Relaxed structures from a DFT study of an O vacancy near the interface of HfO2/SiO2 on Si(110)

They can include metastable forms and reference structures, such as a clean host or a free molecule. Learned potentials proposed many of the starting structures, and made any amorphous part.

A periodic cell (H4Hf34O129Si122), relaxed in r2SCAN:
289
Lattice="10.8885 0 0 0 11.549 0 -0.6497 0.8591 35.8661" pbc="T T T"
Si 2.385 5.844 0.163
Si 8.006 5.984 0.245
Si 6.689 7.954 0.24
Si 2.533 9.856 0.24
Si 6.741 3.948 0.325
Si 1.167 7.901 0.313
Si 7.882 10.017 0.318
Si 2.567 2.12 0.44
Si 1.211 0.212 0.547
Si 6.475 0.357 0.506
Si 8.076 2.033 0.503
Si 1.089 3.928 0.51
Si 3.904 5.944 2.071
Si 9.318 5.957 2.246
Si 5.285 7.886 2.167
Si 3.868 9.78 2.213
Si 9.307 9.83 2.249
Si 5.333 4.05 2.251
Si 10.704 7.895 2.272
Si 10.743 0.148 2.435
Si 5.159 0.186 2.385
Si 9.415 2.077 2.399
Si 3.909 2.161 2.352
Si 10.676 4.032 2.421
Si 2.567 5.961 4.102
Si 6.595 7.866 4.146
Si 6.617 0.161 4.229
Si 2.521 2.132 4.247
Si 7.962 2.094 4.239
Si 6.637 4.047 4.206
Si 7.987 5.969 4.185
Si 1.165 7.866 4.2
Si 2.545 9.768 4.184
Si 7.97 9.782 4.192
Si 1.224 0.16 4.288
Si 1.183 4.062 4.288
Si 5.256 0.169 6.139
Si 10.696 0.163 6.142
Si 3.909 2.106 6.141
Si 5.261 4.033 6.115
Si 3.888 5.948 6.083
Si 9.334 5.957 6.119
Si 5.258 7.859 6.085
Si 10.714 7.863 6.141
Si 3.912 9.781 6.112
Si 9.333 9.781 6.127
Si 9.342 2.099 6.16
Si 10.698 4.037 6.204
Si 6.61 4.018 8.043
Si 7.966 5.947 8.026
Si 6.585 7.853 8.022
Si 2.557 9.786 8.046
Si 7.949 9.775 8.05
Si 1.201 11.708 8.011
Si 2.547 2.097 8.061
Si 7.973 2.097 8.086
Si 1.181 4.014 8.13
Si 2.551 5.929 8.058
Si 1.2 7.867 8.057
Si 6.603 11.719 8.064
Si 10.672 11.692 9.848
Si 9.391 5.954 9.892
Si 5.218 7.847 9.946
Si 3.861 2.103 10.016
Si 9.374 2.081 9.993
Si 5.279 3.99 9.987
Si 3.886 5.894 10.025
Si -0.166 7.876 9.969
Si 3.879 9.785 10.011
Si 9.326 9.779 9.96
Si 5.232 11.716 9.98
Si 10.704 4.028 10.07
Si 1.101 11.695 11.728
Si 6.831 3.976 11.781
Si 8.055 5.958 11.775
Si 6.674 7.84 11.775
Si 2.352 2.128 11.862
Si 1.207 7.82 11.887
Si 2.481 9.795 11.937
Si 7.994 9.79 11.913
Si 6.612 11.72 11.873
Si 8.07 2.001 11.954
Si 2.521 5.899 11.99
Si 1.003 4.028 12.139
Si 5.357 4.043 13.509
Si 3.823 2.279 13.619
Si 5.101 0.341 13.652
Si 5.365 7.968 13.682
Si 4.014 9.834 13.734
Si -0.146 11.658 13.675
Si 4.061 5.958 13.794
Si 9.23 5.964 13.784
Si -0.129 7.752 13.792
Si 9.447 9.658 13.801
Si 9.204 1.843 14.065
Si 10.373 3.953 14.145
O 1.224 11.767 14.642
H 5.814 0.535 14.917
H 8.232 6.185 14.87
O 6.298 8.344 14.985
O 3.289 2.742 15.149
O 5.646 3.915 15.178
O 0.706 7.808 15.236
O 8.208 1.402 15.332
O 3.51 5.433 15.293
O 8.721 9.321 15.25
O 3.665 9.517 15.326
O 0.096 4.181 15.683
Si 4.126 3.994 15.841
Si 7.274 9.174 15.963
O 6.864 10.728 16.244
Si 1.249 11.505 16.226
O 0.346 10.179 16.45
Si 7.652 0.558 16.62
Si 0.763 8.616 16.63
Si 3.348 9.777 16.875
O 2.694 11.265 16.896
O 0.62 1.218 16.951
Si 10.518 4.442 17.206
O 9.006 5.031 17.318
O 7.271 8.338 17.332
O 2.262 8.624 17.257
O 4.13 3.901 17.43
O 6.593 1.468 17.484
O 8.879 11.721 17.603
O -0.263 8.048 17.715
O 0.719 5.374 17.948
O 4.501 9.776 18.002
O 10.397 3.098 18.095
Si 0.576 1.942 18.369
Si 8.029 5.084 18.618
Si 6.598 1.962 19.026
O 2.01 2.392 18.983
O 7.222 3.497 19.035
Hf 7.105 7.925 19.214
Hf 3.679 3.783 19.343
Si 10.407 7.998 19.308
Si 1.152 5.573 19.514
O 8.952 7.384 19.5
Hf 9.234 11.199 19.456
O 0.049 0.987 19.607
O 2.755 5.547 19.605
Si 4.319 9.532 19.613
O 7.729 9.804 19.727
O 5.144 2.182 19.771
O 4.933 7.997 19.8
O 7.462 0.91 19.943
O 0.625 7.038 20.004
O 10.431 9.497 19.996
O 8.868 4.842 20.119
O 2.828 9.826 20.142
O 0.545 4.391 20.441
O 5.005 4.88 20.564
O 5.301 10.399 20.552
Hf 6.977 4.65 20.951
Hf 1.653 1.521 21.074
O 3.044 2.999 21.133
O 6.76 6.71 21.07
Hf 4.561 6.751 21.487
Hf 6.972 10.897 21.488
O 9.094 11.379 21.503
O 3.22 0.537 21.791
Hf 10.101 4.678 21.902
Hf 4.622 2.135 21.985
O 3.12 8.021 22.049
O 0.767 11.253 22.012
O 6.443 3.077 22.115
Hf 2.532 10.045 22.133
Hf 10.053 9.501 22.212
O 9.628 7.529 22.251
O 7.761 9.276 22.423
O 5.721 12.048 22.634
O 9.466 2.904 22.691
O 8.116 5.105 22.652
O 1.044 2.208 22.83
O 3.416 5.632 22.804
Hf 7.791 7.237 22.856
O 0.551 5.566 22.958
O 0.994 8.853 22.956
O 5.644 7.471 23.135
Hf 10.167 0.92 23.231
Hf 1.778 7.02 23.443
O 3.79 2.927 23.722
Hf 7.631 2.942 23.814
O 3.84 10.08 23.75
O 9.758 10.516 23.876
O 8.286 1.028 23.952
O 5.988 4.739 24.465
Hf 4.018 4.877 24.536
Hf 5.04 11.711 24.586
Hf 1.943 2.313 24.748
Hf 4.881 8.545 24.654
O 6.339 10.148 24.664
O 6.088 1.925 24.819
O 8.306 6.887 24.809
O 3.329 7.178 24.838
O 0.228 1.147 25.01
O 3.188 0.802 25.266
O 2.092 4.299 25.273
O 0.669 6.836 25.357
Hf 8.32 10.586 25.451
O 7.984 3.584 25.691
Hf 7.154 5.516 26.032
O 5.854 7.13 26.029
Hf 9.816 7.429 26.145
O 9.829 9.326 26.053
O 8.891 12.081 26.528
O 4.523 9.291 26.626
O 3.887 5.459 26.654
O 5.33 11.848 26.659
Hf 6.462 2.401 26.769
Hf 1.746 5.709 26.8
O 1.623 2.069 26.887
O 7.415 9.819 27.095
Hf -0.074 12.087 27.061
O 4.416 2.606 27.186
O 8.598 6.191 27.337
Hf 3.291 0.823 27.419
O 6.229 4.343 27.413
O 1.765 10.873 27.392
Hf 4.453 7.382 27.485
O 0.148 4.686 27.566
O 2.444 7.587 27.601
Hf 5.773 10.233 27.942
O -0.108 7.44 27.998
Hf 1.126 9.08 28.268
Hf 4.394 4.218 28.425
O -0.4 1.769 28.504
O 2.458 4.599 28.48
O -0.491 10.482 28.49
O 6.816 1.737 28.56
Hf 1.053 3.071 28.703
Hf 9.78 5.695 28.977
O 4.881 6.097 29.049
O 5.368 8.537 28.963
O 4.33 11.474 29.028
O 2.658 1.867 29.266
O 8.024 11.34 29.628
O 8.261 4.651 29.735
Si 9.481 10.657 29.824
Si 7.314 1.206 29.988
O 0.199 4.356 30.134
O 1.743 8.995 30.077
O 4.698 3.327 30.306
O 9.127 9.187 30.291
Hf 4.117 1.172 30.608
O 9.76 6.775 30.639
O 8.362 2.222 30.652
Hf 5.35 7.236 30.66
O 6.043 0.948 30.945
O -0.502 11.469 30.882
Si 8.179 3.776 31.084
O 7.222 7.51 31.067
Si 8.777 7.914 31.196
O 3.99 8.428 31.395
Si 2.393 8.503 31.495
O 0.412 2.316 31.628
Si 0.056 3.905 31.703
Si 5.192 4.063 31.716
O 4.814 5.608 31.73
O 6.791 3.929 31.89
O 1.802 7.045 31.885
Si -0.239 0.9 32.122
O 9.399 4.116 32.121
O 3.28 11.779 32.114
O 1.119 4.659 32.657
O 9.013 8.371 32.732
O 1.97 9.514 32.671
O 4.419 3.084 32.787
O 9.262 1.115 32.919
Si 2.266 11.034 33.133
O 0.847 11.796 33.108
Si 1.293 6.203 33.158
O -0.179 6.634 33.64
Si 9.578 7.689 34.062
Si 4.337 3.038 34.42
Si 8.937 1.144 34.492
O 2.274 6.417 34.454
O 2.744 10.948 34.693
O 8.408 6.888 34.842
O 8.111 2.484 34.901
O 2.791 3.047 34.894
O 5.096 4.392 34.922
H 5.132 8.787 34.918
O 8.158 11.318 34.878
O 5.017 1.671 34.979
O 10.244 8.835 34.993
O -0.536 1.252 35.225
H -0.51 4.617 35.24

A periodic cell (H4Hf34O129Si122, charge +1, net moment 1 μB), relaxed in r2SCAN:
289
Lattice="10.8885 0 0 0 11.549 0 -0.6497 0.8591 35.8661" pbc="T T T"
Si 2.392 5.85 0.148
Si 8.015 5.996 0.249
Si 6.698 7.971 0.24
Si 2.541 9.864 0.227
Si 6.75 3.961 0.327
Si 1.171 7.912 0.299
Si 7.892 10.032 0.321
Si 2.577 2.135 0.443
Si 1.222 0.225 0.542
Si 6.484 0.376 0.508
Si 8.092 2.046 0.498
Si 1.092 3.941 0.515
Si 3.913 5.963 2.065
Si 5.295 7.904 2.166
Si 3.874 9.802 2.209
Si 5.347 4.068 2.257
Si 9.325 5.98 2.254
Si 10.717 7.912 2.268
Si 9.317 9.851 2.254
Si 5.169 0.204 2.388
Si 10.758 0.165 2.436
Si 9.425 2.098 2.403
Si 3.919 2.184 2.356
Si 10.688 4.051 2.429
Si 2.583 5.984 4.1
Si 6.603 7.896 4.146
Si 6.625 0.189 4.233
Si 7.976 2.117 4.245
Si 6.647 4.074 4.214
Si 7.999 5.993 4.194
Si 1.175 7.893 4.198
Si 2.557 9.791 4.185
Si 7.983 9.807 4.197
Si 1.234 0.188 4.294
Si 2.535 2.156 4.252
Si 1.195 4.091 4.295
Si 5.269 0.199 6.145
Si 5.277 4.061 6.127
Si 3.899 5.982 6.085
Si 9.345 5.993 6.129
Si 5.27 7.889 6.087
Si 10.729 7.894 6.141
Si 3.919 9.819 6.12
Si 9.343 9.815 6.135
Si 10.71 0.193 6.151
Si 3.918 2.142 6.152
Si 9.353 2.134 6.171
Si 10.713 4.067 6.212
Si 1.207 0.203 8.028
Si 7.981 5.981 8.04
Si 6.595 7.895 8.023
Si 6.617 0.21 8.071
Si 2.559 2.134 8.072
Si 7.991 2.13 8.103
Si 1.19 4.06 8.143
Si 6.622 4.058 8.059
Si 2.566 5.967 8.062
Si 1.212 7.911 8.057
Si 2.571 9.825 8.062
Si 7.964 9.809 8.06
Si 9.398 6.006 9.914
Si 5.234 7.888 9.948
Si 10.681 11.727 9.87
Si 3.874 2.146 10.03
Si 9.383 2.134 10.024
Si 5.295 4.032 10.006
Si 3.895 5.941 10.031
Si -0.148 7.92 9.972
Si 3.893 9.836 10.032
Si 9.33 9.823 9.98
Si 5.256 11.758 9.99
Si -0.17 4.071 10.087
Si 6.839 4.038 11.808
Si 8.08 6.008 11.812
Si 6.683 7.892 11.778
Si 1.096 11.738 11.76
Si 2.347 2.168 11.855
Si 1.222 7.877 11.888
Si 6.65 11.783 11.878
Si 8.099 2.063 11.998
Si 2.526 5.936 11.993
Si 2.508 9.843 11.972
Si 8.022 9.829 11.953
Si 1.002 4.078 12.16
Si 5.355 4.096 13.531
Si 5.136 0.434 13.636
Si 3.806 2.346 13.61
Si 5.371 8.002 13.684
Si -0.139 11.718 13.721
Si 4.038 6.017 13.809
Si 9.259 6.014 13.825
Si -0.083 7.791 13.809
Si 4.07 9.926 13.762
Si 9.473 9.695 13.861
Si 9.204 1.903 14.137
Si 10.415 4.006 14.2
O 1.232 11.865 14.674
H 5.811 0.718 14.907
H 8.26 6.229 14.909
O 6.349 8.334 14.952
O 3.267 2.788 15.135
O 5.614 3.969 15.195
O 0.83 7.836 15.201
O 3.481 5.476 15.291
O 8.749 9.312 15.298
O 8.211 1.46 15.394
O 3.83 9.68 15.377
O 0.197 4.272 15.697
Si 4.089 4.037 15.857
Si 7.267 9.204 15.957
O 6.843 10.767 16.125
Si 1.25 11.561 16.257
O 0.414 10.182 16.408
Si 7.61 0.568 16.643
Si 0.898 8.646 16.598
Si 3.434 9.913 16.912
O 2.704 11.364 16.922
O 0.52 1.203 17.001
Si -0.194 4.557 17.245
O 2.394 8.696 17.217
O 4.059 3.933 17.439
O 9.344 5.433 17.396
O 7.173 8.431 17.352
O 6.525 1.403 17.529
O 8.808 11.656 17.629
O -0.085 8.037 17.691
O 1.035 5.296 18.003
O 10.394 3.195 18.06
O 4.54 9.925 18.086
Si 0.487 1.975 18.402
Si 8.463 5.807 18.722
O 1.948 2.354 19.004
Si 6.518 1.816 19.109
O 8.998 7.366 19.248
Hf 6.926 7.975 19.232
O 7.281 3.208 19.302
Si 10.494 8.017 19.262
Hf 3.666 3.722 19.365
Hf 9.17 11.17 19.498
O -0.079 1.036 19.635
Si 1.259 5.571 19.606
Si 4.264 9.484 19.648
O 4.813 7.909 19.659
O 5.011 2.05 19.758
O 2.852 5.582 19.834
O 7.758 9.672 19.842
O 7.302 0.657 19.975
O 0.636 7.026 20.004
O 10.42 9.475 19.976
O 8.977 5.021 20.11
O 2.772 9.811 20.125
O 0.583 4.39 20.473
O 5.063 4.791 20.464
O 5.285 10.139 20.713
Hf 7.033 4.524 20.771
O 6.738 6.693 20.964
Hf 1.628 1.478 21.076
O 3.015 2.97 21.148
Hf 4.502 6.638 21.4
O 9.062 11.311 21.533
Hf 6.944 10.794 21.602
O 3.195 12.037 21.784
Hf 10.108 4.687 21.92
Hf 4.6 2.098 21.995
O 3.106 7.965 22.004
O 0.744 11.209 21.989
O 6.409 3.042 22.069
O 9.582 7.436 22.11
Hf 2.511 10 22.136
Hf 10.021 9.435 22.226
O 7.81 9.202 22.534
O 8.085 5.026 22.577
O 5.676 12.004 22.631
O 9.463 2.881 22.662
O 1.035 2.167 22.83
O 3.43 5.572 22.784
Hf 7.761 7.126 22.808
O 0.971 8.791 22.945
O 0.554 5.547 22.988
O 5.633 7.404 23.066
Hf 10.156 0.886 23.227
Hf 1.804 6.985 23.445
O 3.773 2.888 23.729
O 3.818 10.019 23.744
Hf 7.608 2.919 23.758
O 8.258 0.986 23.894
O 9.791 10.484 23.883
O 5.995 4.685 24.446
Hf 4.029 4.835 24.53
Hf 4.911 8.488 24.604
O 6.329 10.12 24.617
Hf 5.004 11.672 24.585
Hf 1.927 2.291 24.746
O 6.072 1.879 24.792
O 8.344 6.783 24.755
O 3.359 7.125 24.818
O 0.206 1.137 25.008
O 3.158 0.764 25.257
O 2.092 4.276 25.268
O 0.698 6.816 25.356
Hf 8.308 10.541 25.423
O 7.984 3.53 25.65
Hf 7.171 5.458 26.008
O 5.877 7.086 25.987
O 9.784 9.256 26.028
Hf 9.819 7.367 26.121
O 8.881 12.041 26.497
O 3.9 5.421 26.642
O 4.537 9.245 26.584
O 5.309 11.812 26.641
Hf 6.467 2.353 26.738
Hf 1.755 5.678 26.799
O 1.614 2.045 26.882
O 7.4 9.799 27.07
Hf -0.089 12.065 27.05
O 4.417 2.569 27.171
O 8.599 6.151 27.322
Hf 3.276 0.795 27.408
O 6.243 4.291 27.391
Hf 4.469 7.344 27.448
O 1.757 10.842 27.376
O 0.152 4.66 27.561
O 2.46 7.556 27.593
Hf 5.757 10.199 27.914
O -0.103 7.407 27.985
Hf 1.132 9.046 28.254
Hf 4.408 4.183 28.406
O -0.411 1.748 28.493
O 6.816 1.687 28.535
O 2.469 4.561 28.471
O -0.491 10.453 28.472
Hf 1.051 3.044 28.694
O 5.361 8.505 28.936
Hf 9.784 5.673 28.968
O 4.908 6.062 29.02
O 4.319 11.436 29.012
O 2.652 1.834 29.256
O 8.034 11.308 29.628
O 8.263 4.628 29.726
Si 9.493 10.633 29.813
Si 7.316 1.174 29.968
O 0.204 4.336 30.129
O 1.741 8.977 30.07
O 4.697 3.293 30.299
O 9.16 9.163 30.292
Hf 4.119 1.139 30.582
O 8.357 2.196 30.637
O 9.761 6.744 30.641
Hf 5.357 7.214 30.628
O 6.043 0.917 30.926
O -0.49 11.454 30.87
O 7.225 7.502 31.049
Si 8.179 3.749 31.07
Si 8.782 7.891 31.185
O 3.995 8.4 31.374
Si 2.4 8.486 31.48
O 0.426 2.299 31.63
Si 0.057 3.886 31.695
Si 5.196 4.045 31.697
O 4.818 5.589 31.705
O 6.793 3.905 31.881
O 1.801 7.031 31.881
Si -0.23 0.882 32.11
O 9.398 4.086 32.113
O 3.283 11.771 32.109
O 1.11 4.646 32.661
O 9.009 8.348 32.727
O 1.991 9.495 32.669
O 4.424 3.092 32.794
O 9.273 1.106 32.915
Si 2.272 11.019 33.119
O 0.845 11.77 33.108
Si 1.296 6.19 33.15
O -0.167 6.629 33.66
Si 9.585 7.686 34.056
Si 4.344 3.053 34.418
Si 8.951 1.153 34.482
O 2.282 6.405 34.451
O 2.75 10.946 34.687
O 8.125 2.493 34.902
O 2.8 3.066 34.904
O 5.102 4.404 34.935
O 8.422 6.891 34.858
H 5.136 8.801 34.922
O 8.171 11.331 34.889
O 5.02 1.686 34.99
O 10.245 8.84 34.988
O -0.527 1.268 35.227
H -0.515 4.616 35.254

A periodic cell (H4Hf34O129Si122, charge +2), relaxed in r2SCAN:
289
Lattice="10.8885 0 0 0 11.549 0 -0.6497 0.8591 35.8661" pbc="T T T"
Si 2.39 5.835 0.161
Si 8.001 5.97 0.243
Si 6.695 7.945 0.24
Si 6.744 3.928 0.301
Si 1.168 7.886 0.313
Si 2.531 9.838 0.253
Si 7.897 10.001 0.311
Si 2.571 2.106 0.444
Si 1.216 0.2 0.544
Si 6.49 0.338 0.496
Si 8.088 2.019 0.489
Si 1.098 3.918 0.51
Si 3.919 5.937 2.066
Si 5.343 4.039 2.235
Si 9.322 5.947 2.241
Si 5.297 7.88 2.171
Si 3.882 9.772 2.213
Si 9.316 9.822 2.248
Si 3.922 2.151 2.348
Si 10.707 7.885 2.27
Si 10.747 0.142 2.43
Si 5.174 0.178 2.377
Si 9.421 2.072 2.391
Si 10.684 4.027 2.419
Si 2.581 5.957 4.099
Si 6.632 0.157 4.221
Si 2.533 2.128 4.244
Si 7.975 2.091 4.235
Si 6.65 4.042 4.193
Si 7.999 5.964 4.184
Si 1.179 7.861 4.194
Si 6.61 7.862 4.151
Si 2.557 9.764 4.183
Si 7.983 9.778 4.195
Si 1.236 0.156 4.282
Si 1.198 4.059 4.284
Si 5.273 0.169 6.129
Si 10.711 0.163 6.141
Si 3.926 2.106 6.135
Si 5.277 4.033 6.104
Si 3.908 5.95 6.08
Si 9.351 5.958 6.116
Si 5.275 7.86 6.092
Si 10.731 7.864 6.138
Si 3.93 9.782 6.109
Si 9.35 9.78 6.133
Si 9.36 2.101 6.155
Si 10.715 4.039 6.202
Si 6.63 4.023 8.031
Si 7.984 5.954 8.025
Si 6.603 7.858 8.034
Si 2.579 9.791 8.046
Si 1.221 11.71 8.009
Si 6.627 11.722 8.049
Si 2.566 2.1 8.057
Si 7.993 2.102 8.083
Si 1.208 4.023 8.125
Si 2.575 5.937 8.058
Si 1.224 7.873 8.051
Si 7.969 9.776 8.062
Si 10.694 11.691 9.85
Si 9.417 5.972 9.889
Si 3.884 2.105 10.01
Si 9.412 2.091 9.985
Si 5.297 4 9.973
Si 3.906 5.906 10.032
Si -0.133 7.889 9.968
Si 5.24 7.859 9.968
Si 3.903 9.797 10.013
Si 9.349 9.779 9.978
Si 5.26 11.721 9.962
Si -0.162 4.044 10.062
Si 1.109 11.688 11.74
Si 6.864 3.995 11.752
Si 8.076 5.987 11.768
Si 6.684 7.857 11.816
Si 6.675 11.731 11.828
Si 8.104 2.022 11.938
Si 2.364 2.122 11.854
Si 1.238 7.845 11.893
Si 2.547 5.918 12.007
Si 2.525 9.812 11.958
Si 8.03 9.788 11.953
Si 1.042 4.038 12.125
Si 5.389 4.056 13.468
Si 5.186 0.386 13.592
Si 3.858 2.285 13.577
Si 5.393 7.966 13.748
Si 4.108 9.889 13.724
Si -0.149 11.653 13.693
Si 4.088 5.959 13.813
Si 9.271 5.998 13.769
Si -0.074 7.784 13.812
Si 9.442 9.646 13.893
Si 9.204 1.851 14.066
Si 10.366 3.963 14.074
O 1.244 11.784 14.642
H 5.895 0.6 14.86
H 8.295 6.174 14.888
O 3.345 2.709 15.134
O 5.715 3.888 15.133
O 6.3 8.296 15.1
O 0.819 7.847 15.244
O 3.562 5.397 15.321
O 8.231 1.466 15.39
O 8.727 9.271 15.365
O 3.83 9.746 15.363
O -0.032 4.234 15.733
Si 4.208 3.95 15.799
Si 7.255 9.181 16.044
O 6.865 10.754 16.248
Si 1.282 11.564 16.221
O 0.424 10.212 16.501
Si 7.638 0.59 16.634
Si 0.949 8.68 16.608
O 0.576 1.264 16.916
Si 3.466 9.96 16.889
O 2.712 11.4 16.948
Si 10.159 4.32 17.135
O 2.446 8.735 17.229
O 4.247 3.815 17.396
O 8.729 5.114 17.402
O 7.159 8.458 17.511
O 6.59 1.444 17.565
O 8.866 11.723 17.624
O 0.045 8.049 17.774
O 10.214 3.031 18.078
O 4.557 9.988 18.09
Si 0.529 1.972 18.33
O -0.041 5.431 18.317
Si 9.203 5.78 18.804
O 1.926 2.515 18.918
Si 6.538 1.889 19.121
Hf 3.682 3.714 19.242
O 2.54 5.376 19.242
O 9.047 7.359 19.156
O 7.129 3.385 19.282
Si -0.308 8.079 19.323
Hf 6.838 8.409 19.424
Hf 9.3 11.271 19.455
O 0.079 1.026 19.606
Si 1.038 5.481 19.666
O 4.686 7.988 19.718
Si 4.319 9.612 19.664
O 5.027 2.025 19.797
O 8.057 9.804 19.924
O 7.454 0.836 20.019
O -0.315 9.51 20.043
O 0.605 6.99 20.135
O 8.899 5.042 20.177
O 2.932 10.074 20.276
O 4.935 5.003 20.407
O 5.69 10.058 20.459
O 0.483 4.325 20.628
Hf 6.887 4.624 20.778
O 6.803 6.82 20.807
Hf 1.591 1.604 21.105
O 3.006 3.038 21.098
Hf 4.514 6.811 21.474
O 9.253 11.409 21.506
Hf 7.17 11.115 21.762
O 3.102 0.602 21.907
Hf 4.528 2.13 22.007
O 6.3 3.163 22.048
O 3.048 8.056 22.018
Hf 10.034 4.762 22.09
O 9.591 7.495 22.103
O 0.732 11.274 22.114
Hf 2.477 10.104 22.249
Hf 10.049 9.524 22.262
O 7.839 9.317 22.52
O 7.976 5.123 22.562
O 5.535 11.978 22.589
O 0.958 2.257 22.833
O 3.397 5.653 22.762
Hf 7.779 7.234 22.802
O 9.441 3.036 22.935
O 5.663 7.485 23.036
O 0.525 5.608 23.066
O 0.946 8.86 23.05
Hf 10.095 0.95 23.246
O 8.006 1.009 23.303
Hf 1.792 7.048 23.492
O 3.728 2.95 23.733
Hf 7.485 3 23.739
O 3.804 10.036 23.804
O 9.695 10.587 23.919
O 5.951 4.686 24.441
Hf 3.98 4.884 24.535
O 6.335 10.122 24.647
Hf 4.978 11.682 24.612
O 8.325 6.828 24.73
Hf 4.928 8.515 24.675
O 6.077 1.857 24.779
Hf 1.897 2.323 24.777
O 3.378 7.159 24.807
O 0.17 1.192 25.011
O 3.147 0.801 25.261
O 2.068 4.302 25.286
O 0.726 6.823 25.38
Hf 8.272 10.385 25.538
O 7.936 3.53 25.635
Hf 7.137 5.454 26.029
O 5.86 7.097 25.995
O 9.81 9.193 26.034
Hf 9.833 7.302 26.132
O 8.831 12.041 26.328
O 4.535 9.263 26.605
O 3.873 5.439 26.652
O 5.3 11.808 26.655
Hf 6.431 2.343 26.753
O 1.586 2.05 26.895
Hf 1.729 5.67 26.864
Hf -0.123 12.082 27.026
O 4.399 2.57 27.192
O 7.394 9.75 27.192
O 8.582 6.119 27.302
Hf 3.241 0.803 27.443
O 6.218 4.294 27.393
O 1.711 10.861 27.37
Hf 4.439 7.356 27.485
O 0.126 4.647 27.574
O 2.44 7.569 27.608
O -0.112 7.373 27.986
Hf 5.723 10.218 27.996
Hf 1.078 9.054 28.262
O -0.485 1.773 28.435
Hf 4.391 4.188 28.437
O 10.332 10.473 28.429
O 6.831 1.672 28.52
O 2.445 4.529 28.49
Hf 1.004 3.029 28.747
Hf 9.742 5.653 29.008
O 4.887 6.07 29.033
O 5.304 8.519 28.96
O 4.29 11.451 29.027
O 2.607 1.813 29.27
O 7.985 11.284 29.635
O 8.22 4.608 29.732
Si 9.462 10.633 29.807
Si 7.295 1.166 29.976
O 0.17 4.361 30.131
O 1.695 8.975 30.06
O 4.676 3.3 30.298
O 9.176 9.149 30.268
Hf 4.085 1.155 30.637
O 8.337 2.186 30.633
O 9.704 6.74 30.641
Hf 5.32 7.206 30.677
O -0.511 11.473 30.826
O 6.012 0.918 30.912
O 7.19 7.547 31.036
Si 8.152 3.733 31.089
Si 8.754 7.911 31.201
O 3.948 8.403 31.36
O 0.398 2.302 31.547
Si 2.351 8.474 31.484
Si 0.037 3.889 31.706
Si 5.169 4.026 31.725
O 4.797 5.573 31.72
O 6.766 3.885 31.89
O 1.772 7.01 31.857
Si -0.246 0.886 32.089
O 9.377 4.079 32.112
O 3.286 11.722 32.111
O 1.104 4.634 32.65
O 8.99 8.366 32.728
O 1.934 9.486 32.655
O 4.391 3.032 32.77
O 9.268 1.105 32.897
Si 2.252 10.998 33.135
O 0.853 11.791 33.054
Si 1.271 6.186 33.154
O -0.209 6.615 33.6
Si 9.569 7.679 34.059
Si 4.334 3.004 34.42
O 2.257 6.413 34.434
Si 8.956 1.125 34.483
O 2.722 10.92 34.685
O 8.4 6.88 34.833
O 8.137 2.468 34.891
O 2.79 3.025 34.889
O 5.108 4.361 34.884
H 5.131 8.78 34.922
O 8.176 11.3 34.866
O 5.022 1.639 34.964
O -0.63 8.818 34.975
O -0.504 1.223 35.19
H -0.498 4.611 35.235
